Relaxed structures from a DFT study of these cases:
- an As dangling bond (backed by one As, one Ga and one In) with added F near the interface of Al2O3 on As-terminated In0.5Ga0.5As(001)
- an As dangling bond (backed by one As, one Ga and one In) near the interface of Al2O3 on As-terminated In0.5Ga0.5As(001)

They can include metastable forms and reference structures, such as a clean host or a free molecule. Learned potentials proposed many of the starting structures, and made any amorphous part.

A periodic cell (Al58As56FGa24H3In24O81, charge -2), relaxed in r2SCAN:
247
Lattice="11.849 0 0 0 11.7451 0 -0.5169 -0.4714 31.2563" pbc="T T T"
As 0.917 0.787 0.164
As 4.101 4.73 0.216
As 8.061 7.77 0.245
As 9.462 9.832 0.225
As 7.893 2.078 0.278
As 10.589 4.871 0.399
H 5.209 5.748 0.438
As 0.585 6.577 0.491
As 3.426 9.357 0.635
In 11.761 2.78 1.518
In 5.764 8.704 1.518
Ga 2.58 11.476 1.575
In 5.697 2.917 1.666
In 11.421 8.806 1.661
Ga 8.928 5.978 1.842
Ga 8.598 11.569 1.773
Ga 2.541 5.764 1.865
As 4.041 1.317 3.005
As 10.032 1.401 3.087
As 7.329 4.428 3.11
As 4.122 7.209 3.168
As 1.274 10.111 3.215
As 7.173 10.155 3.24
As 1.361 4.141 3.277
As 10.098 7.361 3.448
Ga 8.641 2.843 4.548
Ga 2.79 2.743 4.648
Ga 2.711 8.657 4.613
In 11.542 11.631 4.62
In 5.584 11.668 4.622
In 5.654 5.732 4.669
In 11.646 5.695 4.704
Ga 8.588 8.747 4.742
As 1.368 1.302 6.108
As 7.272 1.365 6.062
As 9.976 4.262 6.129
As 1.394 7.193 6.144
As 4.039 10.159 6.12
As 4.115 4.214 6.155
As 7.232 7.228 6.16
As 9.988 10.194 6.176
Ga 8.625 -0.079 7.574
In 5.721 2.78 7.62
In 11.623 2.798 7.554
Ga 2.741 5.714 7.575
Ga 8.622 5.759 7.583
In 5.653 8.718 7.606
In 11.612 8.674 7.582
Ga 2.7 11.597 7.605
As 10.018 1.346 9.046
As 1.363 4.271 9.05
As 4.098 1.311 9.083
As 7.285 4.295 9.089
As 4.083 7.185 9.054
As 9.996 7.215 9.069
As 1.355 10.131 9.091
As 7.283 10.187 9.064
In 11.606 -0.121 10.528
Ga 2.737 2.81 10.509
Ga 8.683 2.824 10.5
In 11.582 5.71 10.516
Ga 2.722 8.624 10.522
Ga 8.643 8.715 10.531
In 5.712 -0.124 10.58
In 5.658 5.745 10.557
As 1.349 1.386 11.979
As 7.331 1.409 12.005
As 4.087 4.241 12.045
As 10.041 4.211 12.03
As 1.325 7.165 11.988
As 7.267 7.229 11.997
As 4.139 10.056 11.972
As 10.032 10.169 12.027
Ga 2.76 -0.153 13.289
Ga 8.627 5.709 13.387
Ga 8.724 -0.015 13.466
In 5.765 2.846 13.544
Ga 2.638 5.671 13.466
In 11.622 8.654 13.482
In -0.2 2.798 13.588
In 5.716 8.655 13.576
As 4.119 1.242 14.779
As 1.39 10.247 14.793
As 3.974 7.124 14.908
As 9.939 7.136 14.858
As 7.382 10.28 14.882
As 7.301 4.419 15.047
As 10.094 1.344 15.133
As 1.362 4.246 15.131
Ga 8.749 8.775 16.296
Ga 2.827 8.871 16.252
In 5.608 -0.193 16.381
Ga 2.771 2.519 16.405
Ga 8.677 2.929 16.474
In 5.492 5.735 16.544
In 11.501 5.785 16.473
In -0.12 -0.234 16.594
As 0.728 7.98 17.484
As 6.564 7.972 17.507
H 8.419 0.329 17.75
As 4.56 3.543 17.711
As 2.094 0.56 17.755
As 7.311 1.367 17.799
As 10.608 9.464 17.902
As 4.642 9.595 17.851
As 9.998 4.506 18.255
H 1.044 7.688 18.938
Al 3.04 3.957 19.431
O 9.66 -0.22 19.751
O 1.439 4.678 19.756
O 6.905 5.909 19.823
Al -0.137 3.77 19.876
Al 6.947 7.859 19.903
O 0.026 1.986 19.967
Al 8.657 5.716 19.988
Al 1.593 1.064 20.058
Al 7.498 1.76 20.24
O 6.988 9.639 20.165
O 4.591 0.357 20.319
O 8.805 7.496 20.393
Al 10.449 1.067 20.534
O 9.171 2.346 20.549
O 2.791 2.464 20.515
Al 8.393 10.68 20.521
O 3.856 5.169 20.552
O 6.109 2.789 20.736
Al 5.7 10.844 20.665
Al 4.503 1.96 20.8
Al 5.502 5.765 20.881
O 7.194 0.174 20.988
Al 2.169 5.842 21.05
O 5.485 7.538 21.078
O 1.162 -0.1 21.277
O 2.678 7.524 21.394
O 11.169 3.91 21.591
O 8.765 4.968 21.614
O 0.431 6.401 21.609
Al 9.885 8.25 21.661
O -0.267 8.909 21.83
O 9.168 9.873 21.884
Al 9.384 3.34 22.047
Al 4.174 8.343 22.014
O 4.804 10.051 22.031
O 10.547 0.744 22.302
O 6.264 5.144 22.403
Al 1.127 7.881 22.371
Al 0.679 10.433 22.395
O 4.392 2.696 22.499
Al 6.195 3.342 22.483
O 2.021 4.775 22.517
O 7.831 2.581 22.664
Al 0.215 5.004 22.652
Al 2.74 3.253 22.925
Al 7.954 5.903 22.941
O 9.316 7.172 22.984
O 2 9.426 22.988
Al 9.765 10.82 23.26
Al 11.438 1.797 23.425
O 1.253 2.444 23.388
Al 4.865 11.004 23.595
O 5.941 0.794 23.722
O 10.159 3.01 23.701
O 4.141 7.731 23.707
O 11.434 10.704 23.847
O 8.522 0.039 24.026
Al 7.533 1.497 24.037
O 3.596 0.539 24.125
O 1.255 7.361 24.079
O 7.124 7.069 24.227
O 6.129 3.186 24.319
O -0.366 5.191 24.338
O 8.346 4.855 24.402
O 6.211 10.062 24.388
Al 4.688 1.953 24.476
O 9.082 9.446 24.527
Al 8.85 7.724 24.629
Al 2.623 8.625 24.554
O 3.279 3.309 24.679
Al 5.426 7.203 24.788
O 3.849 9.986 24.828
Al 10 4.298 24.949
Al 7.783 10.485 25.023
O 0.006 1.29 25.065
Al 6.71 4.641 25.139
Al 1.499 2.318 25.302
O 5.146 5.504 25.281
Al 0.821 6.172 25.321
Al -0.154 11.329 25.528
Al 3.077 -0.297 25.667
O 7.933 1.672 25.829
Al 3.638 4.64 25.847
O 1.459 10.681 25.804
O 2.463 5.875 25.926
O 9.654 6.957 25.924
Al 5.384 9.869 26.007
O 2.515 1.278 26.321
O 4.993 1.961 26.279
O 0.973 3.621 26.298
O 5.374 8.11 26.309
O 2.341 8.41 26.301
O 9.886 3.436 26.481
O 10.305 0.001 26.563
O 7.138 10.278 26.632
Al 9.56 1.615 26.699
Al 6.601 2.328 26.796
O 6.836 4.097 26.779
O 0.331 6.747 26.922
O 4.445 11.102 26.894
O 11.256 9.309 26.988
Al 10.607 7.64 27.235
Al 1.217 9.561 27.27
O 3.57 3.864 27.465
Al 2.18 6.98 27.476
Al 3.543 2.048 27.564
Al 1.115 3.66 28.025
Al 5.229 7.628 28.042
O 3.873 6.512 28.222
O 8.498 8.455 28.22
Al 10.721 10.651 28.225
O 0.611 11.199 28.178
Al 9.719 3.729 28.336
Al 7.76 10.027 28.299
O 6.93 2.011 28.449
O 9.399 1.975 28.449
Al 6.783 4.87 28.374
O 6.622 6.606 28.396
O 1.911 2.158 28.642
O 1.821 8.457 28.621
O -0.47 4.129 28.722
O 1.717 5.307 28.7
Al 4.787 11.219 28.669
O 9.045 11.184 28.695
O 8.491 4.942 28.758
O 10.366 6.765 28.795
O 4.716 9.143 28.794
O 4.497 1.35 28.914
Al 3.651 4.895 28.994
O 6.556 11.144 29.046
Al 8.487 6.897 29.067
O 5.458 4.113 29.247
O 3.032 11.05 29.229
Al 1.592 0.456 29.297
Al 8.02 0.803 29.255
Al -0.06 5.781 29.333
F 10.961 9.57 29.519
Al 3.071 9.281 29.586
Al 5.716 2.362 29.729

A periodic cell (Al58As56FGa24H3In24O81, charge -1, net moment 1 μB), relaxed in r2SCAN:
247
Lattice="11.849 0 0 0 11.7451 0 -0.5169 -0.4714 31.2563" pbc="T T T"
As 0.935 0.802 0.188
As 4.111 4.743 0.206
As 8.078 7.762 0.242
As 7.903 2.119 0.266
As 10.618 4.876 0.39
H 5.215 5.77 0.406
As 0.631 6.553 0.452
As 9.49 9.765 0.507
As 3.436 9.374 0.634
In 11.803 2.804 1.528
In 5.767 8.726 1.515
Ga 2.622 11.507 1.572
Ga 8.494 0.042 1.722
In 5.689 2.983 1.682
In 11.597 8.721 1.731
Ga 2.578 5.765 1.872
Ga 8.98 5.972 1.854
As 4.084 1.333 3.004
As 10.07 1.422 3.079
As 7.362 4.45 3.114
As 4.157 7.217 3.166
As 1.343 10.148 3.244
As 7.241 10.182 3.18
As 1.397 4.156 3.286
As 10.136 7.356 3.463
In 5.644 -0.052 4.615
Ga 8.674 2.859 4.554
Ga 2.766 8.671 4.63
In 11.566 11.642 4.628
Ga 2.826 2.753 4.657
In 11.691 5.698 4.737
In 5.688 5.751 4.682
Ga 8.642 8.777 4.742
As 1.399 1.314 6.104
As 7.312 1.383 6.064
As 10.009 4.266 6.134
As 1.436 7.213 6.15
As 7.272 7.257 6.147
As 4.101 10.174 6.111
As 4.149 4.226 6.156
As 10.023 10.21 6.185
Ga 8.655 -0.065 7.587
In 5.75 2.792 7.629
In 11.658 2.804 7.569
Ga 2.775 5.725 7.584
Ga 8.655 5.776 7.583
In 5.694 8.729 7.621
In 11.649 8.684 7.595
Ga 2.744 11.61 7.599
As 4.128 1.32 9.083
As 10.049 1.356 9.052
As 1.393 4.285 9.052
As 7.316 4.311 9.083
As 4.117 7.196 9.053
As 10.028 7.225 9.069
As 1.395 10.147 9.084
As 7.315 10.203 9.071
In 11.64 -0.114 10.532
Ga 2.763 2.819 10.513
Ga 8.709 2.837 10.505
In 11.608 5.719 10.526
Ga 2.753 8.635 10.525
Ga 8.674 8.725 10.538
In 5.738 -0.114 10.592
In 5.687 5.754 10.564
As 1.374 1.396 11.98
As 7.356 1.422 12.007
As 4.112 4.25 12.044
As 10.064 4.221 12.035
As 1.351 7.179 11.987
As 7.294 7.239 11.997
As 4.165 10.063 11.976
As 10.063 10.177 12.027
Ga 2.781 -0.146 13.291
Ga 8.647 5.719 13.393
Ga 8.749 -0.007 13.468
Ga 2.659 5.68 13.468
In -0.203 8.663 13.491
In -0.179 2.803 13.593
In 5.783 2.853 13.55
In 5.739 8.657 13.583
As 4.132 1.25 14.781
As 1.414 10.258 14.799
As 3.996 7.126 14.913
As 9.961 7.145 14.862
As 7.404 10.284 14.88
As 7.314 4.427 15.049
As 10.114 1.349 15.135
As 1.381 4.254 15.131
Ga 8.771 8.785 16.302
Ga 2.844 8.87 16.255
In 5.623 -0.191 16.373
Ga 2.781 2.525 16.409
Ga 8.692 2.936 16.471
In 11.517 5.788 16.477
In -0.1 -0.228 16.604
In 5.505 5.732 16.559
As 0.748 7.981 17.485
As 6.58 7.974 17.505
H 8.425 0.333 17.741
As 4.561 3.535 17.731
As 2.11 0.575 17.774
As 7.318 1.371 17.781
As 10.631 9.468 17.911
As 4.661 9.601 17.85
As 9.996 4.504 18.244
H 1.074 7.695 18.937
Al 3.025 3.947 19.442
O 9.631 -0.241 19.745
O 1.423 4.665 19.752
O 6.892 5.898 19.819
Al -0.15 3.75 19.865
Al 6.934 7.847 19.903
O 0.012 1.964 19.968
Al 8.646 5.708 19.979
Al 1.584 1.053 20.081
Al 7.481 1.749 20.219
O 6.964 9.623 20.174
O 4.554 0.35 20.313
O 8.792 7.486 20.394
Al 10.426 1.046 20.519
O 9.154 2.331 20.532
Al 8.362 10.669 20.525
O 2.768 2.474 20.588
O 3.838 5.16 20.56
Al 5.663 10.829 20.642
O 6.1 2.787 20.723
Al 4.5 1.954 20.793
Al 5.491 5.75 20.878
O 7.158 0.166 20.968
Al 2.148 5.835 21.049
O 5.47 7.521 21.077
O 1.154 -0.118 21.292
O 2.656 7.516 21.404
O 11.15 3.893 21.577
O 8.753 4.957 21.605
O 0.408 6.394 21.601
Al 9.865 8.243 21.662
O -0.29 8.9 21.851
O 9.144 9.864 21.887
Al 9.365 3.325 22.026
Al 4.161 8.324 22.011
O 4.77 10.038 22.018
O 10.523 0.721 22.289
O 6.256 5.132 22.402
Al 1.102 7.862 22.386
Al 0.659 10.419 22.407
O 4.404 2.671 22.504
Al 6.19 3.331 22.474
O 1.993 4.752 22.506
Al 0.191 4.993 22.633
O 7.816 2.561 22.652
Al 2.719 3.211 22.846
Al 7.945 5.893 22.93
O 9.304 7.162 22.985
O 1.961 9.403 23.019
Al 9.746 10.817 23.256
Al 11.418 1.78 23.403
O 1.238 2.408 23.359
Al 4.835 10.983 23.584
O 5.923 0.765 23.735
O 10.135 2.986 23.677
O 4.127 7.718 23.709
O 11.415 10.72 23.859
O 8.499 0.03 24.023
Al 7.509 1.49 24.034
O 3.569 0.522 24.11
O 1.25 7.305 24.086
O 7.112 7.055 24.224
O 6.13 3.163 24.317
O -0.389 5.165 24.323
O 8.339 4.844 24.391
O 6.176 10.026 24.376
Al 4.665 1.939 24.451
O 9.057 9.441 24.532
O 3.252 3.298 24.64
Al 8.827 7.72 24.623
Al 2.606 8.586 24.555
Al 5.417 7.193 24.784
O 3.811 9.972 24.83
Al 9.983 4.265 24.92
Al 7.744 10.475 25.005
O -0.034 1.332 25.072
Al 6.705 4.63 25.123
Al 1.493 2.345 25.261
O 5.144 5.487 25.266
Al 0.842 6.08 25.317
Al -0.173 -0.373 25.524
Al 3.04 -0.301 25.654
O 7.92 1.658 25.832
Al 3.638 4.618 25.815
O 2.499 5.887 25.923
O 9.606 6.965 25.942
O 1.413 10.703 25.851
Al 5.343 9.862 25.997
O 2.483 1.289 26.29
O 4.968 1.958 26.266
O 0.983 3.674 26.253
O 5.36 8.1 26.309
O 2.299 8.419 26.305
O 9.88 3.421 26.462
O 10.299 -0.017 26.586
O 7.092 10.303 26.619
Al 9.55 1.599 26.686
Al 6.579 2.322 26.779
O 6.83 4.088 26.766
O 0.337 6.681 26.915
O 4.406 11.103 26.886
O 11.227 9.26 27.077
Al 10.645 7.582 27.196
Al 1.184 9.563 27.295
O 3.555 3.857 27.446
Al 3.515 2.043 27.535
Al 2.19 6.983 27.461
Al 1.106 3.664 27.992
Al 5.236 7.625 28.043
O 3.869 6.52 28.229
O 0.562 11.152 28.249
Al 9.707 3.731 28.301
O 8.354 8.5 28.345
Al 7.677 10.073 28.292
Al 10.671 10.614 28.272
O 6.899 2.034 28.447
O 9.377 1.981 28.436
Al 6.774 4.844 28.363
O 6.608 6.578 28.407
O 1.871 2.148 28.61
O 1.802 8.437 28.631
O 11.366 4.141 28.685
O 1.719 5.293 28.693
Al 4.747 11.227 28.656
O 8.992 11.193 28.707
O 8.482 4.933 28.757
O 10.339 6.781 28.773
O 4.706 9.144 28.786
O 4.451 1.354 28.902
Al 3.638 4.894 28.969
Al 8.456 6.897 29.047
O 6.504 11.189 29.058
Al 8.011 0.842 29.238
O 5.435 4.109 29.238
O 3.004 11.042 29.222
Al 1.566 0.453 29.299
Al -0.066 5.793 29.282
Al 3.062 9.271 29.576
F 10.798 9.604 29.646
Al 5.665 2.36 29.708

A periodic cell (Al58As56FGa24H3In24O81), relaxed in r2SCAN:
247
Lattice="11.849 0 0 0 11.7451 0 -0.5169 -0.4714 31.2563" pbc="T T T"
As 7.967 2.429 0.109
As 0.978 0.845 0.242
As 4.096 4.755 0.183
As 8.024 7.727 0.283
As 10.601 4.86 0.381
H 5.182 5.801 0.394
As 0.586 6.562 0.463
As 3.412 9.34 0.611
As 9.064 9.773 1.291
Ga 8.668 0.471 1.369
In 5.678 8.57 1.535
In -0.02 2.835 1.56
Ga 2.645 11.468 1.579
In 5.667 3.022 1.667
Ga 2.551 5.742 1.87
Ga 8.973 5.928 1.882
In 11.575 8.655 1.896
As 4.176 1.257 2.971
As 10.098 1.432 3.116
As 7.365 4.416 3.135
As 4.124 7.133 3.202
As 7.41 9.81 3.17
As 1.471 4.093 3.304
As 1.376 10.126 3.269
As 10.181 7.184 3.557
In 5.845 11.659 4.517
Ga 8.694 2.859 4.592
Ga 2.895 2.657 4.661
In 5.689 5.692 4.717
Ga 2.8 8.631 4.659
In 11.567 11.568 4.653
In -0.053 5.583 4.815
Ga 8.697 8.541 4.893
As 4.237 10.139 6.027
As 1.433 1.244 6.091
As 7.39 1.333 6.075
As 4.173 4.147 6.172
As 10.061 4.198 6.179
As 1.487 7.176 6.184
As 10.05 10.118 6.209
As 7.272 7.115 6.252
In 5.785 2.718 7.641
In 11.712 2.724 7.602
Ga 2.814 5.668 7.611
In 11.694 8.629 7.641
Ga 2.83 11.551 7.559
Ga 8.709 11.607 7.617
Ga 8.698 5.676 7.657
In 5.723 8.685 7.652
As 4.162 1.257 9.084
As 10.094 1.286 9.071
As 1.425 4.235 9.065
As 7.347 4.22 9.115
As 4.153 7.143 9.067
As 10.063 7.168 9.093
As 1.474 10.101 9.066
As 7.348 10.155 9.087
Ga 2.798 2.768 10.519
Ga 8.748 2.765 10.534
Ga 2.792 8.585 10.541
In -0.145 11.569 10.537
In 5.727 5.701 10.578
In 11.643 5.667 10.554
Ga 8.708 8.676 10.557
In 5.77 11.581 10.614
As 1.406 1.355 11.984
As 7.382 1.373 12.024
As 4.14 4.204 12.042
As 10.09 4.171 12.046
As 1.382 7.141 11.995
As 7.322 7.199 12.003
As 4.196 10.016 11.989
As 10.102 10.136 12.023
Ga 2.81 -0.184 13.298
Ga 8.673 5.681 13.4
Ga 8.785 -0.049 13.476
Ga 2.689 5.637 13.471
In -0.175 8.626 13.499
In -0.152 2.758 13.604
In 5.809 2.818 13.56
In 5.77 8.615 13.601
As 4.15 1.223 14.781
As 1.429 10.234 14.798
As 4.018 7.086 14.913
As 9.98 7.119 14.857
As 7.431 10.255 14.881
As 7.327 4.403 15.048
As 10.133 1.317 15.143
As 1.4 4.225 15.128
Ga 2.861 8.843 16.239
Ga 8.793 8.759 16.305
In 5.645 -0.212 16.37
Ga 2.791 2.497 16.406
Ga 8.704 2.917 16.47
In 11.535 5.767 16.471
In 5.526 5.708 16.575
In -0.081 11.491 16.615
As 0.77 7.956 17.479
As 6.589 7.97 17.492
As 4.558 3.512 17.741
H 8.428 0.325 17.753
As 2.126 0.559 17.78
As 7.32 1.362 17.776
As 4.658 9.585 17.828
As 10.652 9.44 17.915
As 9.978 4.512 18.22
H 1.101 7.67 18.93
Al 3.004 3.982 19.419
O 9.628 -0.232 19.725
O 1.402 4.696 19.72
Al -0.167 3.77 19.84
O 6.871 5.933 19.801
O 0 1.983 19.945
Al 8.626 5.74 19.945
Al 6.919 7.886 19.893
Al 1.569 1.073 20.073
Al 7.468 1.781 20.213
O 6.944 9.662 20.166
O 4.549 0.378 20.297
O 8.774 7.514 20.377
Al 10.415 1.062 20.499
O 9.146 2.351 20.506
O 3.816 5.207 20.521
Al 8.353 10.698 20.518
O 2.741 2.515 20.592
Al 4.489 1.991 20.746
O 6.084 2.827 20.689
Al 5.662 10.872 20.667
Al 5.466 5.794 20.853
O 7.157 0.201 20.971
Al 2.124 5.885 21.011
O 5.452 7.562 21.066
O 1.15 -0.097 21.284
O 2.637 7.559 21.395
O 11.133 3.927 21.546
O 8.737 4.988 21.568
O 0.385 6.432 21.573
Al 9.853 8.269 21.643
O -0.305 8.925 21.844
O 9.134 9.884 21.873
Al 9.348 3.355 21.991
Al 4.142 8.362 22.002
O 4.755 10.074 22.031
O 10.515 0.743 22.267
Al 6.16 3.375 22.441
O 6.235 5.177 22.376
Al 1.081 7.886 22.384
Al 0.638 10.445 22.395
O 4.384 2.707 22.466
O 1.984 4.804 22.467
O 7.784 2.603 22.608
Al 0.181 5.024 22.599
Al 2.693 3.243 22.747
Al 7.929 5.928 22.887
O 9.273 7.196 22.971
O 1.93 9.427 23.032
O 1.217 2.466 23.286
Al 9.725 10.834 23.251
Al 11.413 1.815 23.363
O 10.112 3.003 23.638
Al 4.797 11.024 23.594
O 5.865 0.818 23.677
O 4.106 7.764 23.705
O 11.405 10.751 23.843
O 8.424 0.033 23.935
Al 7.47 1.496 23.952
O 3.523 0.55 24.114
O 1.239 7.301 24.078
O 7.081 7.065 24.233
O 6.081 3.225 24.281
O 8.323 4.877 24.337
O 11.439 5.19 24.288
Al 4.621 1.987 24.403
O 6.151 10.108 24.417
O 9.035 9.464 24.524
O 3.208 3.338 24.593
Al 8.797 7.745 24.613
Al 2.576 8.6 24.55
Al 5.384 7.231 24.783
Al 9.957 4.296 24.857
O 3.761 10.005 24.855
O 0.012 1.398 25.029
Al 7.754 10.525 25.029
Al 6.677 4.702 25.055
Al 1.514 2.412 25.199
O 5.102 5.529 25.247
Al 0.834 6.061 25.31
Al -0.241 -0.28 25.488
Al 2.983 -0.268 25.664
O 7.864 1.724 25.729
Al 3.61 4.645 25.784
O 2.502 5.943 25.93
O 9.563 7 25.95
Al 5.322 9.905 26.01
O 1.316 10.79 25.962
O 4.928 2.019 26.226
O 0.991 3.746 26.209
O 10.1 0.047 26.284
O 2.457 1.342 26.274
O 5.327 8.138 26.313
O 2.21 8.477 26.297
O 9.853 3.472 26.402
Al 9.496 1.648 26.554
O 7.103 10.299 26.648
Al 6.549 2.401 26.678
O 6.819 4.165 26.707
O 0.316 6.682 26.907
O 4.395 11.158 26.889
Al 10.617 7.545 27.213
O 11.16 9.221 27.344
Al 1.115 9.599 27.338
O 3.517 3.886 27.428
Al 2.17 7.037 27.44
Al 3.504 2.067 27.506
Al 1.099 3.675 27.955
Al 5.227 7.668 28.045
Al 9.688 3.746 28.226
O 3.851 6.569 28.236
O 9.358 1.988 28.328
O 6.888 2.063 28.338
Al 6.767 4.903 28.305
Al 7.722 10.101 28.303
O 6.616 6.637 28.421
O 0.472 11.103 28.438
O 8.401 8.539 28.457
O 1.846 2.155 28.597
O 1.81 8.473 28.639
Al 4.766 11.275 28.647
O 11.347 4.13 28.653
O 8.465 4.941 28.742
O 1.699 5.295 28.704
Al 10.7 10.373 28.717
O 10.329 6.75 28.794
O 4.729 9.202 28.791
O 9.079 11.174 28.789
O 4.449 1.396 28.888
Al 3.613 4.93 28.936
O 6.556 11.261 29.045
Al 8.046 0.89 29.133
Al 8.463 6.908 29.082
O 5.425 4.167 29.183
O 3.008 11.086 29.226
Al 1.557 0.482 29.329
Al -0.073 5.767 29.279
Al 5.683 2.427 29.598
Al 3.075 9.313 29.565
F 10.731 9.455 30.13

A periodic cell (Al58As56FGa24H3In24O81, charge +1, net moment 1 μB), relaxed in r2SCAN:
247
Lattice="11.849 0 0 0 11.7451 0 -0.5169 -0.4714 31.2563" pbc="T T T"
As 7.931 2.141 0.198
As 4.128 4.718 0.189
As 8.212 7.764 0.235
As 0.956 0.78 0.265
H 5.221 5.766 0.346
As 10.684 4.882 0.384
As 0.681 6.569 0.429
As 9.696 9.751 0.625
As 4.008 9.945 0.64
In 0.004 2.835 1.565
In 6.026 8.671 1.65
Ga 8.571 0.145 1.669
In 5.749 3.022 1.669
Ga 2.661 11.698 1.744
Ga 2.608 5.742 1.843
Ga 9.073 5.969 1.87
In 11.727 8.613 1.938
As 4.201 1.409 3.088
As 10.132 1.46 3.09
As 7.429 4.475 3.096
As 4.17 7.273 3.089
As 7.442 10.234 3.198
As 1.467 4.174 3.307
As 1.468 10.162 3.285
As 10.183 7.298 3.553
In 11.645 -0.061 4.642
In 5.771 -0.047 4.641
Ga 8.738 2.892 4.583
In 5.762 5.816 4.642
Ga 2.909 2.813 4.715
Ga 2.878 8.711 4.692
In -0.066 5.678 4.817
Ga 8.755 8.803 4.821
As 1.476 1.349 6.115
As 7.389 1.421 6.085
As 4.213 10.205 6.134
As 4.234 4.309 6.154
As 10.07 4.267 6.172
As 1.522 7.246 6.167
As 7.327 7.29 6.154
As 10.133 10.249 6.218
Ga 2.82 -0.105 7.617
Ga 8.733 -0.033 7.617
In -0.126 2.809 7.616
In 5.814 2.838 7.641
Ga 2.849 5.767 7.622
Ga 8.711 5.796 7.605
In -0.113 8.708 7.641
In 5.771 8.747 7.673
As 4.191 1.361 9.085
As 10.11 1.375 9.087
As 1.455 4.318 9.062
As 7.373 4.341 9.102
As 4.181 7.226 9.086
As 10.085 7.249 9.074
As 1.475 10.182 9.103
As 7.388 10.236 9.088
Ga 2.816 2.846 10.531
Ga 8.759 2.862 10.533
In 11.658 5.742 10.547
In -0.15 -0.101 10.565
In 5.793 -0.085 10.607
In 5.741 5.772 10.599
Ga 2.812 8.663 10.558
Ga 8.736 8.749 10.561
As 1.423 1.425 11.991
As 7.4 1.448 12.024
As 1.395 7.209 12
As 7.347 7.268 12.009
As 4.221 10.093 11.994
As 10.115 10.195 12.048
As 10.109 4.249 12.052
As 4.155 4.272 12.06
Ga 2.821 -0.124 13.305
Ga 8.685 5.745 13.415
Ga 8.788 0.01 13.485
Ga 2.695 5.703 13.483
In -0.161 8.678 13.523
In -0.142 2.819 13.608
In 5.817 2.869 13.57
In 5.784 8.671 13.605
As 4.157 1.272 14.794
As 1.456 10.281 14.816
As 4.032 7.143 14.928
As 9.995 7.166 14.886
As 7.442 10.299 14.894
As 10.146 1.367 15.144
As 1.409 4.28 15.14
As 7.337 4.45 15.058
Ga 8.806 8.808 16.329
Ga 2.867 8.879 16.274
In 5.644 -0.181 16.37
Ga 2.793 2.548 16.411
Ga 8.712 2.953 16.469
In 11.541 5.799 16.501
In -0.074 -0.213 16.615
In 5.525 5.739 16.585
As 0.78 7.991 17.502
As 6.6 7.987 17.513
H 8.433 0.347 17.733
As 2.129 0.609 17.791
As 7.326 1.385 17.756
As 4.557 3.533 17.766
As 10.668 9.485 17.939
As 4.689 9.621 17.864
As 9.981 4.506 18.236
H 1.121 7.718 18.953
Al 2.979 3.942 19.442
O 9.564 -0.278 19.744
O 1.374 4.645 19.752
O 6.848 5.88 19.821
Al -0.193 3.716 19.857
Al 6.89 7.824 19.913
O -0.032 1.926 19.968
Al 8.606 5.692 19.963
Al 1.551 1.032 20.094
Al 7.432 1.73 20.188
O 6.903 9.589 20.209
O 4.465 0.336 20.319
O 8.75 7.465 20.394
Al 10.37 1.014 20.496
O 9.108 2.305 20.514
Al 8.288 10.648 20.531
O 3.785 5.146 20.572
Al 5.574 10.796 20.602
O 2.711 2.49 20.677
O 6.062 2.781 20.703
Al 4.468 1.946 20.768
O 7.076 0.151 20.932
Al 5.443 5.725 20.875
Al 2.091 5.824 21.049
O 5.419 7.491 21.088
O 1.127 -0.149 21.295
O 2.592 7.499 21.428
O 11.109 3.845 21.577
O 8.709 4.933 21.589
O 0.346 6.374 21.608
Al 9.818 8.223 21.656
O -0.339 8.875 21.868
O 9.094 9.844 21.888
Al 9.307 3.299 22.002
Al 4.108 8.29 22.016
O 4.685 10.011 22.005
O 10.472 0.694 22.275
O 6.211 5.107 22.405
Al 1.04 7.824 22.423
Al 0.626 10.381 22.39
O 4.387 2.625 22.507
Al 6.149 3.307 22.459
O 1.941 4.73 22.5
O 7.762 2.523 22.632
Al 0.142 4.965 22.622
Al 2.67 3.159 22.711
Al 7.899 5.874 22.907
O 9.256 7.138 22.981
O 1.886 9.364 23.074
Al 9.713 10.817 23.226
Al 11.373 1.796 23.343
O 1.204 2.373 23.306
Al 4.755 10.943 23.569
O 10.066 2.96 23.658
O 4.069 7.692 23.725
O 5.862 0.709 23.752
O 11.384 10.717 23.846
O 8.44 -0.011 24.003
Al 7.447 1.449 24.002
O 3.498 0.48 24.109
O 1.201 7.243 24.124
O 7.065 7.026 24.23
O 6.091 3.121 24.314
O 11.406 5.129 24.311
Al 4.6 1.91 24.415
O 8.288 4.823 24.366
O 6.091 9.958 24.354
O 9.019 9.409 24.543
O 3.187 3.272 24.601
Al 8.781 7.687 24.616
Al 2.545 8.522 24.587
Al 5.371 7.165 24.779
Al 9.923 4.252 24.881
O 3.724 9.936 24.86
Al 7.668 10.42 24.947
O -0.088 1.386 25.042
Al 6.656 4.61 25.089
Al 1.487 2.377 25.192
O 5.093 5.456 25.258
Al 0.805 5.979 25.34
Al -0.171 -0.311 25.436
Al 2.975 -0.325 25.665
O 7.885 1.635 25.795
Al 3.587 4.583 25.785
O 2.482 5.884 25.947
O 9.555 6.921 25.94
Al 5.274 9.829 25.982
O 1.318 10.722 25.983
O 4.905 1.935 26.248
O 0.961 3.711 26.206
O 2.414 1.286 26.263
O 5.306 8.067 26.316
O 9.841 3.417 26.432
O 2.2 8.414 26.361
O 10.296 -0.017 26.533
Al 9.513 1.617 26.599
O 7.04 10.281 26.584
Al 6.529 2.302 26.72
O 6.797 4.066 26.737
O 0.287 6.629 26.938
O 4.359 11.084 26.884
Al 10.582 7.503 27.203
O 11.125 9.194 27.271
O 3.485 3.819 27.432
Al 1.102 9.526 27.378
Al 3.469 2.004 27.507
Al 2.142 6.941 27.476
Al 1.078 3.633 27.955
Al 5.2 7.581 28.039
Al 10.561 10.728 28.06
Al 7.611 10.018 28.247
Al 9.668 3.689 28.265
Al 6.736 4.798 28.338
O 3.822 6.498 28.258
O 8.282 8.45 28.323
O 9.342 1.922 28.369
O 6.847 1.99 28.392
O 6.564 6.53 28.437
O 0.406 11.068 28.438
O 1.8 2.097 28.591
Al 4.702 11.206 28.64
O 11.327 4.093 28.653
O 1.679 5.249 28.694
O 1.743 8.387 28.715
O 8.96 11.117 28.694
O 8.44 4.877 28.754
O 10.284 6.732 28.789
O 4.668 9.105 28.787
O 4.392 1.313 28.901
Al 3.598 4.852 28.95
Al 8.407 6.848 29.028
O 6.474 11.159 29.033
Al 7.966 0.807 29.175
O 5.39 4.062 29.201
O 2.923 10.993 29.174
Al 1.508 0.435 29.338
Al -0.108 5.739 29.262
Al 3.039 9.235 29.561
Al 5.629 2.323 29.664
F 10.093 9.356 30.314
